Relaxed point defects in ZnCdSSe (I212121)

Each is one defect in a periodic cell, named by the atoms that it adds and removes. Nearby atoms may have rearranged, and its site needn't be the most stable one. Unless it was free, the lattice is the bulk crystal's, which may come from another functional.

One S vacancy (Cd12S11Se12Zn12, charge +2), relaxed in r2SCAN+rVV10:
47
Lattice="8.6606 2.8812 5.6616 8.6606 -2.8812 -5.6616 0 11.5247 0" pbc="T T T"
Zn 8.285 6.764 -4.516
Zn 8.638 1.493 -4.161
S 7.337 0.014 -2.895
S 9.915 2.877 -2.833
S 7.329 5.74 -2.774
Cd 5.729 1.456 -1.524
Cd 11.552 1.498 -1.486
Zn 2.856 4.329 -1.496
Zn 8.636 4.268 -1.512
Zn 14.504 4.27 -1.496
Cd 5.69 7.224 -1.493
Zn 2.856 10.104 -1.521
Zn 14.479 10.091 -1.54
Zn 8.289 10.499 -1.16
Cd 11.953 6.838 -1.144
Se 7.2 3.015 -0.014
Se 1.384 3.059 0.01
Se 12.998 3.076 0.001
Se 4.337 5.562 -0.006
Se 10.043 5.582 -0.019
Se 15.858 5.624 0.006
Se 1.487 8.789 0.015
Se 7.206 8.766 -0.006
Se 13.006 8.861 -0.013
Se 4.341 11.305 0.003
Se 10.143 11.367 -0.021
Se 15.869 11.392 0.003
Cd 3.287 1.8 1.142
Cd 8.674 1.448 1.47
Cd 14.354 1.413 1.485
Zn 11.51 4.308 1.485
Zn 5.849 4.373 1.489
Cd 2.893 7.137 1.487
Cd 8.698 7.225 1.499
Cd 14.388 7.18 1.513
Zn 5.816 10.081 1.525
Zn 11.514 10.053 1.514
S 10.277 2.869 2.817
S 7.113 5.762 2.831
S 12.75 5.758 2.824
S 4.583 8.557 2.772
S 10.276 8.648 2.841
S 7.069 11.523 2.829
S 12.754 11.52 2.825
S 4.581 2.971 2.878
Cd 8.695 4.292 4.158
Cd 8.672 10.07 4.186

One S vacancy (Cd12S11Se12Zn12, charge -2), relaxed in r2SCAN+rVV10:
47
Lattice="8.6606 2.8812 5.6616 8.6606 -2.8812 -5.6616 0 11.5247 0" pbc="T T T"
Zn 8.642 1.466 -4.175
Zn 9.03 6.988 -3.918
Cd 10.96 -1.53 -3.498
S 7.326 5.656 -2.881
S 7.325 0.102 -2.791
S 9.958 2.878 -2.834
Cd 10.959 7.283 -2.171
Zn 9.028 10.296 -1.755
Cd 11.577 1.418 -1.46
Zn 2.881 4.294 -1.487
Zn 8.644 4.295 -1.495
Zn 14.434 4.341 -1.546
Cd 5.875 7.219 -1.467
Zn 2.959 10.105 -1.454
Zn 14.424 10.078 -1.39
Cd 5.643 1.394 -1.345
Se 1.451 8.691 -0.16
Se 12.778 8.691 -0.226
Se 7.384 8.939 -0.171
Se 10.158 5.601 -0.093
Se 7.22 3.015 0.025
Se 13.038 3.045 0.01
Se 4.378 5.588 -0.016
Se 15.875 5.62 -0.035
Se 1.497 3.039 0.086
Se 16.046 11.222 0.162
Se 4.118 11.467 0.219
Se 10.114 11.466 0.154
Cd 14.305 7.242 1.337
Cd 8.663 7.189 1.354
Zn 5.77 10.087 1.386
Zn 11.629 10.059 1.449
Cd 14.536 1.415 1.459
Zn 5.778 4.29 1.536
Zn 11.546 4.35 1.478
Cd 2.919 7.218 1.454
Cd 8.654 1.497 1.624
S 7.093 5.758 2.828
S 12.825 5.761 2.829
S 10.321 8.582 2.76
S 4.538 8.659 2.787
S 6.989 11.524 2.832
S 12.879 11.524 2.83
S 4.535 2.862 2.865
S 10.321 2.941 2.89
Cd 8.651 10.018 4.032
Cd 8.662 4.329 4.3

One S vacancy (Cd12S11Se12Zn12, charge -1, atomic moments summing to 0.5 μB), relaxed in r2SCAN+rVV10:
47
Lattice="8.6606 2.8812 5.6616 8.6606 -2.8812 -5.6616 0 11.5247 0" pbc="T T T"
Zn 8.656 1.446 -4.169
Zn 8.919 7.067 -4.008
Cd 11.025 -1.655 -3.611
S 7.367 5.716 -2.857
S 7.367 0.034 -2.807
S 9.95 2.881 -2.835
Cd 11.022 7.413 -2.059
Zn 8.922 10.207 -1.659
Cd 11.594 1.434 -1.487
Zn 2.893 4.251 -1.452
Zn 8.66 4.31 -1.49
Zn 14.418 4.37 -1.547
Cd 5.829 7.224 -1.464
Zn 2.946 10.133 -1.485
Cd 5.7 1.401 -1.381
Zn 14.422 10.061 -1.42
Se 12.821 8.69 -0.18
Se 10.163 5.668 -0.129
Se 1.483 8.745 -0.093
Se 7.344 8.906 -0.126
Se 7.228 3.035 0.017
Se 13.031 3.059 -0.004
Se 4.37 5.574 -0.005
Se 15.89 5.603 -0.023
Se 1.495 2.971 0.127
Se 16.008 11.258 0.119
Se 10.147 11.417 0.084
Se 4.157 11.473 0.166
Zn 11.552 4.372 1.448
Cd 8.662 7.186 1.399
Cd 14.361 7.238 1.369
Zn 5.76 10.11 1.411
Cd 14.493 1.415 1.452
Zn 5.763 4.272 1.544
Cd 2.936 7.206 1.477
Zn 11.607 10.023 1.475
Cd 8.672 1.47 1.553
S 4.492 2.812 2.841
S 10.304 2.945 2.839
S 7.061 5.764 2.83
S 12.839 5.757 2.823
S 10.309 8.568 2.821
S 4.493 8.712 2.81
S 7.029 11.524 2.829
S 12.846 11.521 2.823
Cd 8.67 10.048 4.1
Cd 8.659 4.336 4.254

One Se vacancy (Cd12S12Se11Zn12, charge +2), relaxed in r2SCAN+rVV10:
47
Lattice="8.6606 2.8812 5.6616 8.6606 -2.8812 -5.6616 0 11.5247 0" pbc="T T T"
Zn 8.656 7.189 -4.148
Zn 8.358 1.706 -3.839
S 7.37 -0.03 -2.812
S 9.956 2.911 -2.814
S 7.368 5.759 -2.838
S 9.896 8.648 -2.808
Zn 3.194 4.572 -1.86
Zn 14.383 4.296 -1.5
Zn 8.657 4.363 -1.497
Cd 5.759 7.182 -1.453
Cd 11.548 7.183 -1.457
Zn 2.871 10.066 -1.506
Zn 8.653 10.086 -1.452
Cd 11.533 1.449 -1.442
Cd 5.791 1.455 -1.42
Zn 14.457 10.089 -1.448
Se 15.971 5.51 -0.081
Se 7.258 3.054 0.01
Se 12.977 3.053 0.005
Se 4.249 5.542 0.021
Se 10.092 5.606 -0.004
Se 1.432 8.844 0.007
Se 7.187 8.818 -0.004
Se 12.999 8.802 0.001
Se 10.115 11.342 -0.003
Se 4.324 11.352 -0.021
Se 15.875 11.391 0.058
Cd 8.651 7.217 1.426
Cd 14.521 7.177 1.373
Cd 8.686 1.405 1.468
Cd 14.372 1.452 1.494
Zn 5.779 4.303 1.452
Zn 11.537 4.352 1.455
Cd 2.879 7.258 1.467
Zn 5.784 10.083 1.513
Zn 11.562 10.097 1.487
Cd 3.128 1.18 1.797
S 10.312 2.904 2.82
S 12.878 5.734 2.779
S 7.013 5.794 2.789
S 4.506 8.649 2.835
S 10.246 8.657 2.799
S 7.035 11.545 2.84
S 4.524 2.923 2.865
S 12.806 11.51 2.851
Cd 8.404 4.064 3.878
Cd 8.68 10.142 4.181

One Se vacancy (Cd12S12Se11Zn12, charge -2), relaxed in r2SCAN+rVV10:
47
Lattice="8.6606 2.8812 5.6616 8.6606 -2.8812 -5.6616 0 11.5247 0" pbc="T T T"
Zn 8.63 7.265 -4.204
Zn 9.019 1.048 -4.01
S 7.36 5.784 -2.85
S 9.931 2.913 -2.785
S 9.907 8.633 -2.818
S 7.292 -0.022 -2.714
Cd 11.563 1.397 -1.517
Zn 14.497 4.3 -1.51
Zn 8.672 4.374 -1.49
Cd 11.572 7.289 -1.465
Zn 8.576 9.991 -1.484
Zn 2.93 10.146 -1.463
Zn 14.558 10.214 -1.499
Cd 5.67 1.404 -1.364
Cd 5.618 7.038 -1.432
Se 16.134 0.053 -0.163
Se 4.093 5.347 -0.07
Se 13.017 3.005 -0.026
Se 7.22 3.065 0.004
Se 16.123 5.345 0.03
Se 10.125 5.635 0.025
Se 1.452 8.791 0.004
Se 7.035 8.792 0.005
Se 13.153 8.826 0.018
Se 10.088 11.307 -0.023
Se 4.043 11.581 0.192
Cd 14.529 1.382 1.426
Cd 2.219 2.117 1.382
Cd 14.612 7.05 1.387
Cd 8.692 1.446 1.49
Zn 5.711 4.312 1.514
Zn 11.579 4.261 1.49
Cd 2.915 7.149 1.47
Cd 8.579 7.219 1.476
Zn 11.604 10.086 1.477
Zn 5.628 10.21 1.485
S 12.898 5.732 2.737
S 10.284 8.653 2.749
S 4.481 2.816 2.791
S 10.292 2.869 2.834
S 7.036 5.714 2.826
S 7.057 11.507 2.845
S 12.849 11.54 2.839
S 4.502 8.649 2.857
Zn 11.169 6.801 4.01
Cd 8.681 10.021 4.188
Cd 9.301 4.984 4.265

One Se vacancy (Cd12S12Se11Zn12, charge -1, atomic moments summing to 0.5 μB), relaxed in r2SCAN+rVV10:
47
Lattice="8.6606 2.8812 5.6616 8.6606 -2.8812 -5.6616 0 11.5247 0" pbc="T T T"
Zn 8.632 7.274 -4.215
Zn 8.91 1.123 -4.096
S 7.383 5.781 -2.859
S 9.929 8.705 -2.882
S 7.34 -0.046 -2.768
S 9.948 2.843 -2.824
Cd 11.563 1.383 -1.464
Zn 2.641 3.993 -1.53
Zn 8.687 4.337 -1.523
Zn 14.488 4.291 -1.519
Cd 11.572 7.31 -1.524
Zn 8.614 10.009 -1.47
Zn 2.914 10.156 -1.476
Zn 14.483 10.193 -1.521
Cd 5.731 1.395 -1.396
Cd 5.66 7.069 -1.45
Se 16.074 0.025 -0.169
Se 13.01 3.018 -0.013
Se 7.24 3.059 -0.002
Se 4.17 5.387 -0.027
Se 16.066 5.39 0.034
Se 10.134 5.643 -0.038
Se 1.452 8.802 0
Se 7.069 8.802 -0.002
Se 13.103 8.825 0.023
Se 10.082 11.308 0.034
Se 4.099 11.564 0.149
Cd 2.292 2.04 1.224
Cd 14.488 1.364 1.432
Cd 14.556 7.088 1.422
Cd 8.589 7.194 1.44
Cd 8.691 1.472 1.527
Zn 5.762 4.288 1.548
Zn 11.555 4.296 1.469
Cd 2.907 7.164 1.469
Zn 11.565 10.038 1.522
Zn 5.655 10.196 1.488
S 4.415 2.82 2.75
S 12.861 5.727 2.786
S 4.513 8.641 2.842
S 10.263 8.57 2.829
S 7.044 11.521 2.849
S 12.817 11.526 2.846
S 10.275 2.941 2.864
S 7.104 5.7 2.876
Cd 8.665 10.046 4.197
Cd 9.22 4.89 4.412

One Cd vacancy (Cd11S12Se12Zn12, charge -1, atomic moments summing to 0.7 μB), relaxed in r2SCAN+rVV10:
47
Lattice="8.6606 2.8812 5.6616 8.6606 -2.8812 -5.6616 0 11.5247 0" pbc="T T T"
Zn 8.654 1.512 -4.247
Zn 8.74 7.118 -4.234
S 7.409 0.037 -2.867
S 9.932 2.901 -2.838
S 7.388 5.758 -2.83
S 9.923 8.622 -2.843
Zn 2.886 4.373 -1.582
Cd 5.771 1.42 -1.459
Cd 11.542 1.482 -1.465
Zn 8.645 4.312 -1.486
Zn 14.495 4.408 -1.5
Cd 5.788 7.203 -1.465
Cd 11.553 7.196 -1.46
Zn 14.436 10.047 -1.532
Zn 8.674 10.097 -1.503
Zn 2.792 9.978 -1.425
Se 16.032 5.724 -0.168
Se 1.215 8.632 -0.186
Se 7.231 3.006 0.045
Se 1.469 3.052 -0.022
Se 13.033 3.093 0.009
Se 4.328 5.591 0.008
Se 10.073 5.606 0.029
Se 7.224 8.833 0.009
Se 12.974 8.818 0.027
Se 4.295 11.313 -0.008
Se 15.874 11.346 0.003
Se 10.119 11.359 0.018
Cd 14.515 7.157 1.379
Cd 2.797 7.291 1.356
Cd 2.886 1.43 1.474
Cd 14.443 1.425 1.49
Zn 5.779 4.33 1.511
Zn 11.544 4.329 1.517
Cd 8.612 1.322 1.592
Cd 8.73 7.309 1.57
Zn 11.505 10.017 1.587
Zn 5.793 10.13 1.559
S 4.482 2.895 2.841
S 10.276 2.854 2.836
S 7.053 5.781 2.824
S 12.862 5.767 2.811
S 4.46 8.627 2.798
S 12.813 11.526 2.844
S 7.037 11.445 2.946
S 10.218 8.731 2.968
Cd 8.658 4.32 4.185

One Zn vacancy (Cd12S12Se12Zn11, charge -1, atomic moments summing to 0.7 μB), relaxed in r2SCAN+rVV10:
47
Lattice="8.6606 2.8812 5.6616 8.6606 -2.8812 -5.6616 0 11.5247 0" pbc="T T T"
Zn 8.581 1.407 -4.128
Zn 8.731 7.222 -4.135
S 7.425 -0.016 -2.773
S 9.909 2.865 -2.826
S 7.392 5.759 -2.836
S 9.859 8.643 -2.767
Cd 11.518 7.237 -1.566
Cd 5.818 1.417 -1.536
Zn 2.907 4.344 -1.491
Zn 8.646 4.319 -1.484
Zn 14.419 4.297 -1.501
Cd 5.874 7.307 -1.472
Zn 2.924 10.074 -1.49
Zn 14.42 10.101 -1.495
Cd 11.423 1.328 -1.422
Se 9.934 11.17 -0.058
Se 7.218 3.032 0.027
Se 12.944 2.988 -0.036
Se 1.461 3.08 0.03
Se 4.391 5.639 -0.015
Se 10.121 5.596 -0.009
Se 15.861 5.597 -0.021
Se 1.443 8.783 -0.019
Se 12.976 8.811 -0.009
Se 7.351 8.939 -0.022
Se 4.33 11.383 0.007
Se 15.889 11.352 0
Cd 8.725 1.38 1.439
Cd 2.797 1.363 1.549
Cd 14.524 1.513 1.512
Zn 5.775 4.312 1.516
Zn 11.56 4.316 1.494
Cd 2.876 7.177 1.488
Cd 8.668 7.232 1.451
Cd 14.427 7.219 1.47
Zn 5.813 10.078 1.46
Zn 11.51 10.162 1.452
S 4.46 2.887 2.832
S 10.292 2.867 2.83
S 7.062 5.764 2.833
S 12.812 5.769 2.832
S 4.526 8.629 2.804
S 10.3 8.649 2.834
S 7.03 11.548 2.833
S 12.847 11.54 2.805
Cd 8.647 10.08 4.15
Cd 8.695 4.324 4.211

One interstitial S atom (Cd12S13Se12Zn12, charge -2), loosely relaxed in r2SCAN+rVV10:
49
Lattice="8.6606 2.8812 5.6616 8.6606 -2.8812 -5.6616 0 11.5247 0" pbc="T T T"
Zn 8.681 7.23 -4.184
Zn 8.632 1.445 -4.081
S 9.925 2.898 -2.852
S 7.368 5.795 -2.93
S 9.902 8.67 -2.865
S 7.367 0.01 -2.775
S 4.474 2.907 -2.842
Zn 2.753 4.251 -1.667
Zn 8.65 4.372 -1.63
Cd 11.599 7.294 -1.596
Cd 11.597 1.523 -1.52
Zn 14.324 4.351 -1.503
Cd 5.801 7.124 -1.455
Zn 2.991 9.949 -1.493
Zn 8.689 10.098 -1.528
Zn 14.468 10.113 -1.516
Cd 5.883 1.508 -1.362
Se 10.174 5.612 -0.354
Se 4.24 5.541 -0.112
Se 15.958 5.55 -0.103
Se 10.146 11.402 -0.105
Se 7.233 8.824 -0.042
Se 13.019 8.848 -0.04
Se 4.365 11.36 -0.008
Se 15.885 11.386 -0.004
Se 7.319 3.146 0.065
Se 12.907 3.141 0.069
Se 1.494 8.806 0.068
Se 1.503 3.085 0.314
Cd 14.531 7.188 1.329
Cd 14.456 1.551 1.423
Zn 5.673 4.347 1.449
Cd 8.647 7.177 1.367
Zn 11.627 10.236 1.448
Cd 2.947 1.399 1.532
Cd 8.714 1.414 1.464
Cd 2.942 7.155 1.483
Zn 5.823 10.108 1.469
Zn 11.435 4.418 1.637
S 10.33 8.935 2.745
S 4.52 2.879 2.848
S 6.753 5.785 2.815
S 10.011 5.764 2.807
S 4.522 8.701 2.757
S 7.049 11.547 2.818
S 12.995 11.527 2.805
S 10.349 2.606 2.884
Cd 8.712 10.152 4.17
Cd 8.655 4.372 4.273

One interstitial S atom (Cd12S13Se12Zn12, charge -1, atomic moments summing to 0.7 μB), relaxed in r2SCAN+rVV10:
49
Lattice="8.6606 2.8812 5.6616 8.6606 -2.8812 -5.6616 0 11.5247 0" pbc="T T T"
Zn 8.668 1.464 -4.174
Zn 8.687 7.231 -4.173
S 4.492 2.895 -2.851
S 7.432 5.781 -2.867
S 9.937 8.663 -2.857
S 7.433 0.02 -2.833
S 9.924 2.898 -2.85
Zn 2.857 4.315 -1.736
Cd 11.584 1.516 -1.509
Zn 8.675 4.341 -1.528
Zn 14.321 4.356 -1.498
Cd 5.811 7.134 -1.471
Cd 11.589 7.294 -1.512
Zn 2.984 9.959 -1.484
Zn 8.698 10.096 -1.536
Zn 14.432 10.102 -1.525
Cd 5.931 1.472 -1.395
Se 10.139 5.654 -0.158
Se 4.254 5.552 -0.108
Se 15.955 5.57 -0.123
Se 7.2 8.86 -0.052
Se 10.143 11.393 -0.098
Se 13.033 8.842 0
Se 4.373 11.368 -0.034
Se 15.859 11.355 0.006
Se 1.476 3.042 0.108
Se 7.302 3.117 0.086
Se 12.923 3.122 0.061
Se 1.488 8.819 0.061
Cd 14.473 1.544 1.436
Cd 14.586 7.212 1.359
Zn 11.635 10.251 1.445
Cd 2.926 1.402 1.467
Cd 8.704 1.382 1.466
Zn 5.663 4.332 1.454
Cd 2.924 7.16 1.47
Cd 8.569 7.303 1.463
Zn 5.768 10.101 1.488
Zn 11.524 4.357 1.679
S 10.329 8.942 2.744
S 4.478 2.872 2.826
S 6.762 5.784 2.812
S 10.021 5.775 2.793
S 4.471 8.694 2.795
S 7.021 11.541 2.812
S 12.985 11.541 2.811
S 10.333 2.621 2.881
Cd 8.571 4.269 4.156
Cd 8.702 10.184 4.165

One interstitial Se atom (Cd12S12Se13Zn12, charge -2), loosely relaxed in r2SCAN+rVV10:
49
Lattice="8.6606 2.8812 5.6616 8.6606 -2.8812 -5.6616 0 11.5247 0" pbc="T T T"
Zn 8.232 7.106 -4.302
Zn 8.626 1.439 -4.199
Se 5.724 6.227 -3.697
S 9.715 9.012 -3.297
S 7.38 0.05 -2.834
S 9.987 2.76 -2.825
S 4.102 8.861 -2.652
S 8.535 6.193 -2.236
Cd 10.931 7.052 -2.055
Zn 14.384 4.324 -1.568
Zn 2.991 4.389 -1.598
Zn 14.298 9.963 -1.594
Zn 8.803 10.176 -1.56
Cd 5.857 1.432 -1.401
Cd 11.618 1.389 -1.428
Cd 5.951 7.27 -1.37
Zn 8.949 4.185 -1.309
Zn 2.8 10.152 -1.337
Se 12.523 8.593 -0.687
Se 15.738 -0.099 -0.227
Se 1.427 3.203 -0.147
Se 15.89 5.594 -0.105
Se 7.307 3.034 0.047
Se 13.06 3.014 0.033
Se 4.386 5.612 -0.019
Se 1.322 8.799 0.039
Se 7.346 8.937 0.04
Se 10.269 11.283 0.07
Se 4.334 11.413 0.081
Se 10.394 5.436 0.259
Cd 13.824 6.848 0.874
Cd 8.742 1.332 1.45
Cd 2.907 1.662 1.383
Cd 2.819 7.131 1.409
Cd 8.844 7.2 1.351
Zn 5.84 4.377 1.469
Zn 12.069 9.943 1.507
Zn 5.753 10.045 1.527
Cd 14.454 1.367 1.552
Zn 11.622 4.095 1.745
S 7.065 5.891 2.717
S 10.433 8.696 2.722
S 4.561 2.956 2.759
S 4.411 8.59 2.754
S 7.067 11.487 2.806
S 12.862 5.642 2.913
S 10.165 2.82 2.954
Cd 8.597 4.438 4.134
Cd 8.756 10.049 4.073

One interstitial Se atom (Cd12S12Se13Zn12, charge -1, atomic moments summing to 0.7 μB), loosely relaxed in r2SCAN+rVV10:
49
Lattice="8.6606 2.8812 5.6616 8.6606 -2.8812 -5.6616 0 11.5247 0" pbc="T T T"
Zn 8.662 7.328 -4.291
Zn 8.618 1.414 -4.199
Se 6.415 6.102 -3.625
S 9.939 8.999 -3.139
S 7.325 -0.003 -2.902
S 9.959 2.747 -2.834
S 4.153 2.76 -2.676
S 8.687 6.22 -2.19
Cd 11.124 7.137 -1.745
Zn 14.374 4.32 -1.568
Zn 2.881 4.392 -1.583
Zn 8.664 10.127 -1.601
Cd 11.596 1.355 -1.483
Zn 14.369 10.02 -1.512
Zn 2.825 10.052 -1.483
Cd 5.87 1.4 -1.417
Cd 5.661 7.283 -1.447
Zn 8.969 4.184 -1.31
Se 12.686 8.732 -0.315
Se 15.896 -0.086 -0.233
Se 1.398 3.149 -0.127
Se 15.852 5.551 -0.077
Se 7.218 8.861 -0.052
Se 13.024 2.991 -0.016
Se 7.263 3.079 -0.006
Se 4.285 5.602 -0.001
Se 1.398 8.771 -0.023
Se 4.323 11.327 -0.029
Se 10.051 11.367 -0.027
Se 10.372 5.45 0.306
Cd 13.951 6.86 1.125
Cd 3 1.647 1.285
Cd 8.73 7.195 1.306
Cd 14.465 1.328 1.412
Zn 5.8 4.374 1.449
Zn 11.579 10.083 1.4
Cd 8.616 1.403 1.483
Cd 2.81 7.178 1.501
Zn 5.728 10.036 1.493
Zn 11.679 4.092 1.715
S 7.017 5.881 2.699
S 10.282 8.679 2.74
S 4.577 2.918 2.774
S 4.408 8.651 2.821
S 6.997 11.484 2.813
S 12.711 11.604 2.763
S 10.196 2.804 2.888
Cd 8.628 4.458 4.027
Cd 8.644 10.062 4.133

One interstitial Cd atom (Cd13S12Se12Zn12, charge +2), relaxed in r2SCAN+rVV10:
49
Lattice="8.6606 2.8812 5.6616 8.6606 -2.8812 -5.6616 0 11.5247 0" pbc="T T T"
Zn 8.631 1.47 -4.139
Zn 8.773 7.351 -4.021
S 7.369 5.763 -2.87
S 7.384 0.007 -2.838
S 9.913 2.887 -2.84
S 10.014 8.713 -2.743
Zn 14.327 10.246 -1.655
Zn 8.664 4.298 -1.505
Zn 14.431 4.347 -1.524
Cd 11.588 7.164 -1.465
Cd 5.775 7.252 -1.468
Zn 2.878 10.112 -1.517
Zn 8.658 10.139 -1.483
Cd 5.808 1.35 -1.382
Cd 11.529 1.501 -1.445
Zn 2.886 4.288 -1.442
Se 1.366 3.088 0.001
Se 7.207 3.063 0
Se 13.03 3.077 -0.001
Se 4.326 5.623 -0.038
Se 10.11 5.573 -0.034
Se 15.881 5.699 -0.021
Cd 15.892 8.57 -0.011
Se 1.397 8.801 -0.011
Se 7.232 8.845 -0.002
Se 13.068 8.805 -0.005
Se 10.131 11.364 0.007
Se 15.879 11.391 0
Se 4.294 11.311 0.051
Cd 2.859 1.483 1.411
Cd 8.669 1.451 1.447
Cd 8.621 7.143 1.399
Cd 14.402 1.47 1.52
Zn 11.501 4.262 1.463
Zn 5.78 4.382 1.461
Cd 2.878 7.171 1.484
Zn 5.765 10.052 1.516
Zn 11.606 10.138 1.475
Cd 14.218 6.993 1.712
S 4.429 2.981 2.749
S 10.427 8.495 2.653
S 10.251 2.86 2.828
S 7.034 5.78 2.834
S 4.491 8.627 2.813
S 12.809 11.541 2.848
S 7.062 11.519 2.864
S 12.713 5.581 2.971
Cd 8.912 9.884 3.937
Cd 8.681 4.351 4.127

One interstitial Zn atom (Cd12S12Se12Zn13, charge +2), relaxed in r2SCAN+rVV10:
49
Lattice="8.6606 2.8812 5.6616 8.6606 -2.8812 -5.6616 0 11.5247 0" pbc="T T T"
Zn 8.707 1.427 -4.156
Zn 8.709 7.172 -4.213
S 7.425 -0.021 -2.869
S 9.931 8.643 -2.89
S 9.97 2.868 -2.833
S 7.455 5.797 -2.805
Cd 11.558 7.19 -1.695
Zn 8.637 4.253 -1.585
Zn 14.525 10.126 -1.625
Cd 11.573 1.427 -1.468
Zn 14.42 4.313 -1.504
Cd 5.783 7.209 -1.496
Zn 2.901 10.079 -1.529
Zn 8.688 10.066 -1.537
Cd 5.916 1.383 -1.431
Zn 2.91 4.291 -1.353
Se 15.945 5.537 -0.054
Se 4.337 11.375 -0.058
Se 1.428 3.006 0.003
Se 13.004 3.04 -0.002
Se 7.258 3.082 0.003
Se 4.382 5.592 0.002
Se 10.132 5.628 0.038
Se 13.003 8.746 0.022
Se 1.484 8.78 -0.038
Se 7.225 8.83 -0.045
Se 10.114 11.333 -0.035
Se 15.857 11.287 0.004
Zn 11.572 7.191 1.32
Cd 2.911 1.428 1.448
Cd 8.691 1.419 1.437
Zn 5.759 10.081 1.429
Cd 14.463 1.432 1.452
Zn 11.55 4.182 1.524
Zn 5.769 4.297 1.511
Cd 2.904 7.173 1.456
Cd 8.455 7.168 1.485
Cd 14.677 7.192 1.456
Zn 11.565 10.195 1.493
S 10.25 2.85 2.844
S 4.494 2.858 2.818
S 12.825 5.797 2.788
S 4.541 8.619 2.78
S 10.326 8.574 2.789
S 7.042 11.502 2.767
S 12.847 11.537 2.822
S 7.008 5.701 2.884
Cd 8.643 4.271 4.213
Cd 8.617 10.136 4.192

S in place of one Cd atom (Cd11S13Se12Zn12, charge +2), loosely relaxed in r2SCAN+rVV10:
48
Lattice="8.6606 2.8812 5.6616 8.6606 -2.8812 -5.6616 0 11.5247 0" pbc="T T T"
Zn 8.828 1.41 -4.081
Zn 8.531 7.206 -4.123
S 7.406 0.047 -2.865
S 9.907 8.603 -2.885
S 9.949 2.91 -2.763
S 7.394 5.724 -2.787
Zn 14.387 4.321 -1.691
Zn 2.902 10.072 -1.651
Cd 11.479 7.179 -1.477
Zn 8.695 10.112 -1.54
Zn 14.312 10.134 -1.461
Cd 5.74 1.368 -1.447
Cd 11.6 1.506 -1.378
Zn 2.999 4.247 -1.444
Zn 8.635 4.29 -1.409
Cd 5.823 7.247 -1.445
Se 16.088 5.772 -0.172
Se 1.28 8.623 -0.151
Se 1.455 3.041 -0.016
Se 7.173 2.985 0.024
Se 13.115 3.17 0.016
Se 4.383 5.604 -0.005
Se 10.081 5.595 0.045
Se 12.916 8.784 0.012
Se 7.262 8.872 0.005
Se 4.226 11.273 0.003
Se 15.878 11.333 -0.038
Se 10.113 11.37 0.007
Cd 14.494 1.447 1.445
Cd 2.882 1.445 1.498
Cd 8.623 1.394 1.501
Zn 5.78 4.303 1.514
Zn 11.553 4.336 1.501
Cd 2.892 7.109 1.48
Cd 8.664 7.241 1.487
Cd 14.424 7.285 1.497
Zn 5.761 10.08 1.484
Zn 11.532 10.107 1.517
S 4.45 2.927 2.843
S 10.265 2.874 2.793
S 12.877 5.748 2.802
S 7.069 5.76 2.813
S 4.43 8.668 2.772
S 12.866 11.513 2.795
S 10.33 8.613 2.942
S 6.914 11.575 2.875
Cd 8.672 4.311 4.175
S 8.684 10.04 4.201

Cd in place of one S atom (Cd13S11Se12Zn12, charge +2), relaxed in r2SCAN+rVV10:
48
Lattice="8.6606 2.8812 5.6616 8.6606 -2.8812 -5.6616 0 11.5247 0" pbc="T T T"
Zn 8.348 6.795 -4.499
Zn 8.655 1.485 -4.167
S 7.337 0.029 -2.885
S 9.922 2.88 -2.831
S 7.338 5.738 -2.795
Cd 9.817 8.645 -2.825
Cd 5.732 1.475 -1.493
Cd 11.565 1.493 -1.493
Zn 2.889 4.311 -1.476
Zn 8.651 4.283 -1.507
Zn 14.49 4.287 -1.496
Cd 5.697 7.217 -1.496
Zn 2.866 10.112 -1.527
Zn 14.476 10.089 -1.527
Cd 11.833 6.993 -1.31
Zn 8.35 10.497 -1.182
Se 1.42 3.039 0.035
Se 7.216 3.029 -0.011
Se 13.004 3.069 -0.008
Se 4.345 5.571 0.001
Se 10.085 5.602 -0.043
Se 15.875 5.611 -0.002
Se 1.495 8.764 -0.021
Se 7.221 8.771 -0.02
Se 13.016 8.855 -0.007
Se 4.354 11.308 -0.004
Se 10.155 11.4 0.017
Se 15.879 11.4 0.01
Cd 3.166 1.64 1.306
Cd 14.355 1.426 1.487
Cd 8.671 1.475 1.497
Zn 11.546 4.325 1.474
Zn 5.836 4.355 1.486
Cd 2.902 7.144 1.49
Cd 8.699 7.199 1.493
Cd 14.393 7.166 1.481
Zn 11.522 10.042 1.519
Zn 5.817 10.086 1.517
S 10.292 2.897 2.818
S 7.091 5.763 2.829
S 12.776 5.761 2.825
S 4.575 8.58 2.774
S 10.291 8.616 2.841
S 7.069 11.527 2.83
S 12.762 11.519 2.823
S 4.574 2.946 2.872
Cd 8.697 4.321 4.159
Cd 8.671 10.048 4.156

Cd in place of one S atom (Cd13S11Se12Zn12, charge +4), relaxed in r2SCAN+rVV10:
48
Lattice="8.6606 2.8812 5.6616 8.6606 -2.8812 -5.6616 0 11.5247 0" pbc="T T T"
Zn 8.272 6.753 -4.637
Zn 8.65 1.481 -4.172
S 7.296 0.051 -2.934
S 9.943 2.859 -2.865
S 7.343 5.763 -2.806
Zn 14.497 10.135 -1.554
Cd 5.767 1.497 -1.504
Cd 11.562 1.477 -1.515
Zn 8.65 4.14 -1.529
Zn 14.558 4.297 -1.48
Cd 5.472 7.258 -1.508
Zn 2.839 10.131 -1.548
Zn 2.844 4.338 -1.445
Cd 8.776 7.352 -1.426
Cd 12.124 6.808 -1.164
Zn 8.24 10.616 -1.18
Se 12.977 3.119 -0.062
Se 10.144 11.348 -0.071
Se 7.222 3.037 0.014
Se 1.389 3.05 0.015
Se 4.345 5.551 0.019
Se 10.097 5.604 -0.047
Se 15.905 5.655 0.003
Se 1.535 8.816 0.021
Se 7.17 8.8 -0.017
Se 13.016 8.896 -0.032
Se 4.363 11.313 -0.037
Se 15.854 11.422 0.007
Cd 3.297 1.796 1.132
Cd 8.726 1.451 1.432
Cd 14.332 1.465 1.432
Cd 14.328 7.142 1.415
Zn 5.857 4.378 1.505
Cd 2.895 7.135 1.476
Zn 11.497 10.065 1.48
Zn 11.706 4.244 1.618
Cd 8.702 7.21 1.722
Zn 5.693 10.257 1.655
S 4.65 8.521 2.711
S 12.712 11.584 2.745
S 10.283 2.906 2.784
S 7.116 11.567 2.836
S 4.589 2.973 2.861
S 7.109 5.729 2.875
S 12.783 5.812 2.867
S 10.318 8.677 2.862
Cd 8.728 4.276 4.187
Cd 8.71 10.108 4.192
